Relaxed surfaces of Zn2TaN3 (Cmc21)

Miller indices refer to the conventional cell with roughly a = 9.8 Å, b = 5.7 Å, c = 5.4 Å. A slab's termination, or an adsorbate's site, needn't be the most stable one. Unless it was free, the lattice is the bulk crystal's, which may come from another functional.

A (100) slab (18 N, 6 Ta and 12 Zn atoms), relaxed in r2SCAN:
36
Lattice="5.3764 0 0 0 5.7332 0 0 0 28.0691" pbc="T T F"
N 4.696 0.981 7.594
N 2.008 4.752 7.594
Zn 2.808 0.754 7.732
Zn 0.12 4.979 7.732
Ta 5.31 1.917 9.108
N 1.917 1.952 9.108
Ta 2.622 3.816 9.108
N 4.606 3.781 9.108
N 4.717 0.999 10.694
N 2.028 4.734 10.694
Zn 2.692 0.899 10.84
Zn 0.004 4.834 10.84
Zn 0.002 1.95 12.34
Zn 2.69 3.783 12.34
N 2.03 1.884 12.469
N 4.718 3.849 12.469
N 4.62 0.886 14.035
Ta 2.638 0.971 14.035
N 1.932 4.848 14.035
Ta 5.326 4.763 14.035
N 2.03 1.884 15.6
N 4.718 3.849 15.6
Zn 0.002 1.95 15.729
Zn 2.69 3.783 15.729
Zn 2.692 0.899 17.229
Zn 0.004 4.834 17.229
N 4.717 0.999 17.375
N 2.028 4.734 17.375
Ta 5.31 1.917 18.961
N 1.917 1.952 18.961
Ta 2.622 3.816 18.961
N 4.606 3.781 18.961
Zn 2.808 0.754 20.337
Zn 0.12 4.979 20.337
N 4.696 0.981 20.476
N 2.008 4.752 20.476

A (110) slab (18 N, 6 Ta and 12 Zn atoms), relaxed in r2SCAN:
36
Lattice="5.3764 0 0 0 5.6758 0 0 0 29.6432" pbc="T T F"
N 2.337 1.046 7.337
Zn 2.131 5 7.701
Ta 2.704 1.847 8.944
N 2.002 3.684 8.964
N 4.65 1.833 9.237
Zn 0.114 3.571 9.402
N 1.964 0.899 10.574
Ta 5.363 0.839 10.725
Zn 2.69 4.614 10.693
N 4.692 4.705 10.738
N 4.758 1.725 12.325
Zn 0.001 3.633 12.348
Zn 2.722 1.804 12.354
N 2.042 3.721 12.373
N 2.065 0.743 13.956
Zn 0.033 0.878 14.013
Ta 2.649 4.603 13.963
N 4.63 4.559 14.075
Zn 2.721 1.672 15.63
N 1.942 3.666 15.568
N 4.754 1.807 15.687
Ta 5.337 3.623 15.68
Zn 0.034 0.746 17.289
N 2.07 0.825 17.318
N 4.73 4.504 17.27
Zn 2.69 4.593 17.296
Ta 2.675 1.711 18.919
N 2.004 3.521 18.905
Zn 0.002 3.612 18.95
N 4.652 1.651 19.069
Zn 2.802 4.655 20.241
N 1.962 0.717 20.406
Ta 0.016 0.703 20.7
N 4.69 4.541 20.679
Zn 4.819 3.225 21.942
N 5.025 1.504 22.306

A (101) slab (30 N, 10 Ta and 20 Zn atoms), relaxed in r2SCAN with the first 20 atoms held:
60
Lattice="5.7332 0 0 0 11.1757 0 0 0 26.0478" pbc="T T F"
Ta 3.842 2.565 11.306
Ta 4.758 8.153 11.306
N 4.759 0.903 11.528
N 3.84 6.491 11.528
Zn 0.927 1.113 12.163
Zn 1.94 6.701 12.163
N 0.974 4.938 12.38
N 1.893 10.526 12.38
Zn 4.807 5.362 12.898
Zn 3.793 10.95 12.898
N 3.748 3.519 13.043
N 4.852 9.106 13.043
Ta 1.891 3.859 13.663
Ta 0.975 9.446 13.663
N 0.974 2.196 13.884
N 1.893 7.784 13.884
Zn 4.807 2.406 14.52
Zn 3.793 7.994 14.52
N 3.84 0.644 14.737
N 4.759 6.231 14.737
N 0.963 2.399 7.602
N 1.904 7.987 7.602
Zn 1.531 4.089 7.893
Zn 1.336 9.677 7.893
Zn 4.923 2.439 8.365
Zn 3.677 8.027 8.365
N 3.683 1.011 8.489
N 4.916 6.598 8.489
Ta 1.903 1.339 8.938
Ta 0.963 6.927 8.938
N 1.939 5.265 9.238
N 0.928 10.853 9.238
Zn 3.892 5.417 9.741
Zn 4.707 11.005 9.741
N 4.779 3.644 10.013
N 3.821 9.232 10.013
Zn 0.921 4.069 10.597
Zn 1.946 9.657 10.597
N 1.968 2.264 10.738
N 0.898 7.852 10.738
Zn 1.904 1.039 15.221
Zn 0.963 6.627 15.221
N 1.97 4.816 15.385
N 0.897 10.404 15.385
Ta 3.8 5.193 16.048
Ta 4.799 10.78 16.048
N 4.741 3.536 16.257
N 3.859 9.124 16.257
Zn 0.887 3.75 16.907
Zn 1.979 9.338 16.907
N 1.81 1.956 17.111
N 1.056 7.544 17.111
Zn 3.718 2.183 17.191
Zn 4.882 7.771 17.191
N 4.864 0.676 17.703
N 3.735 6.264 17.703
N 1.258 4.911 18.427
N 1.609 10.499 18.427
Ta 0.892 0.944 18.458
Ta 1.974 6.532 18.458

A (132) slab (42 N, 14 Ta and 28 Zn atoms), relaxed in r2SCAN with the first 33 atoms held:
84
Lattice="7.8179 0 0 -0.3397 12.5559 0 0 0 26.5501" pbc="T T F"
Zn 6.764 4.827 11.422
Zn 1.474 6.893 11.375
N 3.823 11.037 11.409
N 1.328 9.013 11.528
Ta 0.977 2.375 11.857
Ta 3.541 4.487 11.889
N 3.314 6.379 12.035
N 5.877 8.489 12.065
Zn 5.5 1.988 12.384
Zn 2.632 12.478 12.431
N 5.274 3.991 12.526
N 0.018 6.101 12.556
N 2.144 3.558 12.947
Zn 7.273 11.97 12.913
Zn 4.745 9.904 12.96
N 7.467 1.534 13.066
Ta 6.776 7.452 13.395
Ta 1.522 9.564 13.427
N 4.198 1.01 13.603
N 1.295 11.456 13.574
Zn 3.482 7.065 13.922
Zn 0.954 4.999 13.969
N 3.255 9.068 14.065
N 5.818 11.178 14.094
Zn 3.066 2.425 14.498
Zn 5.594 4.491 14.452
N 0.126 8.635 14.485
N 5.448 6.611 14.604
Ta 4.758 12.529 14.933
Ta 7.662 2.085 14.965
N 7.435 3.977 15.112
N 2.179 6.086 15.141
Zn 1.463 12.142 15.461
N 3.757 5.872 7.586
N 6.442 4.435 7.982
N 6.781 8.135 8.005
Zn 0.211 9.452 8.338
Zn 5.18 9.162 8.4
Ta 7.082 6.298 8.6
Zn 2.653 7.016 8.57
Ta 4.649 4.785 8.704
N 4.92 11.021 8.696
N 1.454 10.658 8.979
Zn 6.538 2.787 9.279
N 1.007 6.308 9.413
N 3.643 8.397 9.471
Zn 1.488 4.448 9.639
N 3.32 3.837 9.994
N 5.706 6.017 9.963
Zn 0.736 12.1 10.055
N 5.459 1.418 10.189
Zn 3.593 1.842 10.16
Ta 2.704 9.874 10.216
Ta 5.196 11.933 10.252
N 0.094 3.417 10.529
N 2.024 1.009 10.941
Zn 4.653 7.417 10.928
N 6.956 11.477 10.981
Zn 7.232 9.567 11.198
Zn 6.789 10.029 15.47
N 1.559 1.576 15.59
N 4.184 3.653 15.587
Zn 3.552 9.567 15.979
N 6.285 1.152 16.066
Zn 1.109 7.5 16.116
N 3.437 11.707 16.098
Ta 3.125 5.048 16.525
Ta 5.665 7.095 16.563
N 5.395 9.052 16.595
N 0.132 11.18 16.674
Zn 4.839 2.367 16.868
Zn 0.171 4.901 16.875
N 2.041 8.982 17.045
N 7.419 6.696 17.097
Zn 2.13 2.364 17.415
Zn 6.612 12.356 17.442
N 4.363 6.13 17.503
N 1.781 4.197 17.577
Ta 0.943 10.043 18.037
N 3.685 1.503 18.121
Ta 3.501 12.197 18.084
Zn 5.378 9.989 18.157
N 5.29 11.731 18.713
N 2.057 11.227 18.923

A (023) slab (42 N, 14 Ta and 28 Zn atoms), relaxed in r2SCAN with the first 40 atoms held:
84
Lattice="9.7975 0 0 4.8987 10.142 0 0 0 25.8518" pbc="T T F"
N 4.899 6.05 10.629
N 8.234 6.182 10.666
N 11.361 6.182 10.666
Zn 6.585 7.35 10.712
Ta 9.797 7.28 10.693
Zn 13.01 7.35 10.712
N 9.797 0.699 10.804
N 3.335 0.674 10.939
N 6.462 0.674 10.939
Ta 4.899 0.218 11.938
Zn 1.686 0.204 12.009
Zn 8.112 0.204 12.009
N 9.797 3.619 12.149
N 3.335 3.751 12.186
N 6.462 3.751 12.186
Ta 4.899 4.85 12.213
Zn 8.112 4.919 12.231
Zn 11.483 4.919 12.231
N 9.797 8.41 12.323
N 6.462 8.386 12.458
N 13.133 8.386 12.458
Ta 4.899 7.929 13.458
Zn 8.112 7.915 13.528
Zn 11.483 7.915 13.528
N 4.899 1.188 13.668
N 1.564 1.32 13.705
N 8.234 1.32 13.705
Ta 9.797 2.419 13.732
Zn 3.213 2.488 13.751
Zn 6.585 2.488 13.751
N 4.899 5.98 13.843
N 8.234 5.955 13.978
N 11.361 5.955 13.978
Zn 3.213 5.485 15.048
Zn 6.585 5.485 15.048
Ta 9.797 5.498 14.978
N 4.899 8.9 15.188
N 8.234 9.032 15.225
N 11.361 9.032 15.225
Ta 9.797 10.13 15.252
Ta 4.899 2.109 7.526
N 3.454 1 7.689
N 6.343 1 7.689
N 9.797 0.871 7.765
N 3.303 5.425 7.87
N 6.495 5.425 7.87
Zn 1.712 1.749 7.991
Zn 8.086 1.749 7.991
Zn 6.723 7.239 7.984
Zn 12.872 7.239 7.984
Ta 4.899 5.047 8.89
N 6.538 8.684 9.079
N 13.057 8.684 9.079
N 4.899 3.126 9.223
Zn 7.885 4.952 9.212
Zn 11.71 4.952 9.212
N 9.797 8.47 9.231
Ta 4.899 9.736 9.153
Zn 8.299 9.734 9.156
Zn 11.296 9.734 9.156
N 1.59 3.084 9.441
N 8.207 3.084 9.441
Ta 9.797 2.633 10.443
Zn 3.255 2.598 10.55
Zn 6.543 2.598 10.55
N 9.797 3.487 15.385
Zn 6.574 10.122 15.394
Zn 13.021 10.122 15.394
N 3.37 3.511 15.5
N 6.427 3.511 15.5
Zn 1.708 2.725 16.215
Zn 8.089 2.725 16.215
N 9.797 6.523 16.549
Zn 8.119 7.462 16.498
Zn 11.476 7.462 16.498
Ta 4.899 3.117 16.572
N 4.899 1.297 16.713
N 3.368 6.597 16.675
N 6.43 6.597 16.675
Ta 4.899 7.697 16.832
N 1.488 1.063 17.081
N 8.309 1.063 17.081
Ta 9.797 0.657 18.15
N 4.899 8.965 18.317

A (111) slab (18 N, 6 Ta and 12 Zn atoms), relaxed in r2SCAN with the first 12 atoms held:
36
Lattice="5.6758 0 0 2.7803 7.3069 0 0 0 25.2627" pbc="T T F"
Zn 1.102 0.357 11.091
N 3.898 2.848 11.232
Zn 1.909 3.449 11.7
N 4.737 6.027 11.898
Zn 6.648 6.51 12.344
N 0.973 1.836 12.481
Ta 4.836 2.283 12.89
N 2.038 4.957 13.06
Ta 3.851 5.401 13.471
N 3.95 0.767 13.643
Zn 2.038 1.251 14.088
N 4.789 3.796 14.172
Zn 4.131 3.851 7.915
N 6.665 6.798 8.129
N 4.805 2.218 8.202
Zn 4.802 6.88 8.294
N 3.722 5.401 8.724
Zn 6.516 2.638 8.993
Ta 7.592 5.822 9.375
N 1.946 1.171 9.456
Ta 3.855 1.358 9.633
N 6.675 4.239 10.036
Zn 4.765 4.583 10.536
N 7.608 7.278 10.712
Zn 6.743 4.248 14.664
N 3.919 6.789 14.872
Zn 4.824 0.147 15.315
N 2.008 2.722 15.619
Zn 3.957 3.108 16.021
N 6.647 5.819 16.077
N 5.109 1.623 16.575
Ta 4.837 6.305 16.573
Zn 2.293 5.158 17.131
Ta 1.074 2.123 17.197
N 4.043 4.714 17.317
N 1.903 0.528 17.706

A (403) slab (48 N, 16 Ta and 32 Zn atoms), relaxed in r2SCAN with the first 40 atoms held:
96
Lattice="5.7332 0 0 -2.8666 18.2099 0 0 0 27.5942" pbc="T T F"
Zn 3.793 3.762 11.525
N 1.893 11.832 11.466
Ta 1.891 7.911 11.755
N -1.893 15.944 11.789
N 4.852 1.953 11.907
Zn 3.793 12.122 12.069
N 0.974 6.291 12.189
Zn 1.94 16.431 12.248
Ta 0.975 2.37 12.478
N -0.974 10.403 12.512
N 0.882 14.622 12.63
Zn -0.927 6.581 12.792
N 1.893 0.75 12.913
Zn 0.927 10.89 12.971
N 3.84 4.862 13.235
Ta -0.975 15.039 13.201
N 1.985 9.081 13.354
Zn 3.793 1.04 13.516
N -1.893 13.42 13.636
Zn 1.94 5.349 13.694
Ta 3.842 9.498 13.924
N 1.893 17.531 13.958
N 0.882 3.54 14.077
Zn 1.94 13.71 14.239
N -0.974 7.879 14.359
Zn -1.94 18.018 14.417
Ta 4.758 3.957 14.647
N 0.974 11.99 14.682
N -0.882 16.209 14.8
Zn 0.927 8.169 14.962
N 3.84 2.338 15.082
Zn -0.927 12.477 15.141
N 1.893 6.449 15.405
Ta 0.975 16.626 15.371
N 3.748 10.668 15.523
Zn 1.94 2.628 15.685
N 1.893 15.007 15.805
Zn 3.793 6.936 15.864
N 0.974 0.908 16.128
Ta 1.891 11.086 16.094
N -1.723 13.219 7.617
Zn 2.207 12.975 7.9
N -0.968 7.304 8.117
Zn 4.195 9.025 8.164
N 0.9 11.777 8.49
N 3.839 1.732 8.81
Ta -0.936 12.075 8.828
Zn 4.409 3.45 8.866
Zn 0.808 7.441 8.867
N 2.048 6.034 9.173
N 3.807 10.398 9.297
N 1.904 14.394 9.549
Zn 2.062 1.861 9.564
Ta 3.832 6.412 9.568
Zn 1.259 16.09 9.589
Zn 1.854 10.568 9.74
N 0.832 0.438 9.843
N 4.808 4.785 10.058
Ta 4.784 0.828 10.247
N 0.972 8.849 10.337
Zn -2.034 14.648 10.264
Zn 1.028 5.006 10.553
N -0.9 13.102 10.619
Zn -0.924 9.376 10.804
N 0.919 17.435 10.776
N 1.908 3.262 11.047
Ta 0.982 13.414 10.991
N 3.769 7.559 11.233
Zn -1.025 17.695 11.28
N 4.813 5.133 16.23
Zn -1.956 15.344 16.434
Zn 4.766 1.357 16.538
N 0.944 9.483 16.541
Ta 0.911 5.593 16.833
N -1.04 13.61 16.885
Zn 0.872 13.799 16.929
N 0.899 17.78 16.955
Zn -0.926 9.811 17.172
N 1.833 3.968 17.257
Ta 1.911 0 17.577
N 3.886 8.064 17.619
N 2.003 12.355 17.6
Zn 1.977 8.292 17.662
Zn 3.714 4.264 17.872
N -1.917 16.628 17.961
N 4.594 2.489 18.324
Zn 0.771 2.758 18.33
N 0.837 6.852 18.347
Ta -1.986 12.762 18.335
N -1.239 11.17 18.534
Zn 2.156 17.275 18.564
N 1.887 1.326 19.052
Ta -0.921 7.212 19.071
N 4.092 5.602 19.234
Ta 3.632 1.682 19.777
N 4.269 0.033 19.965

A (112) slab (30 N, 10 Ta and 20 Zn atoms), relaxed in r2SCAN with the first 24 atoms held:
60
Lattice="5.6758 0 0 -0.1153 11.2626 0 0 0 26.5818" pbc="T T F"
Zn 4.819 0.834 11.144
Zn 3.753 6.375 11.193
N 3.783 10.184 11.319
N 4.818 4.674 11.369
Ta 0.955 4.961 11.902
N 1.893 3.215 12.045
Zn 1.793 10.601 11.957
N 0.858 8.822 12.174
Zn 3.883 3.523 12.742
Ta 4.721 9.113 12.705
N 3.834 7.434 12.928
N 4.737 1.714 12.977
Zn 1.923 7.749 13.506
Zn 0.973 2.027 13.555
N 2.038 0.326 13.731
N 1.003 5.836 13.681
Ta 3.851 0.613 14.264
Zn 4.689 6.253 14.319
N 4.673 10.13 14.408
N 3.753 4.474 14.536
Ta 1.94 4.765 15.068
Zn 0.987 10.438 15.105
N 1.054 3.086 15.29
N 1.841 8.628 15.339
N 0.656 6.122 7.688
Ta 4.626 6.596 7.907
N 4.658 10.347 8.189
N 3.823 4.994 8.309
Zn 4.204 0.794 8.463
Zn 1.895 5.062 8.713
N 1.943 9.023 9.047
Zn 0.749 10.489 9.018
N 1.01 3.341 9.156
Zn 4.782 3.754 9.479
Ta 3.72 9.284 9.517
N 4.649 7.555 9.675
N 3.797 2.003 9.77
Zn 0.967 7.786 10.247
Ta 1.925 2.226 10.314
N 1.028 0.502 10.539
N 1.851 6.083 10.672
Zn 4.808 3.34 15.806
Zn 3.757 8.964 15.798
N 3.892 1.513 16.043
N 4.816 7.286 16.157
Zn 1.939 1.895 16.711
Ta 1.002 7.502 16.656
N 1.942 5.738 16.814
N 0.952 0.166 16.939
Zn 3.912 5.859 17.099
Ta 4.814 0.526 17.481
N 3.777 10.069 17.706
N 4.811 4.327 17.816
Zn 1.873 10.099 17.917
Zn 1.042 4.341 17.993
N 2.232 2.938 18.419
N 1.068 8.373 18.379
Zn 5.008 8.947 18.472
N 4.779 1.545 19.084
Ta 3.914 3.2 19.109
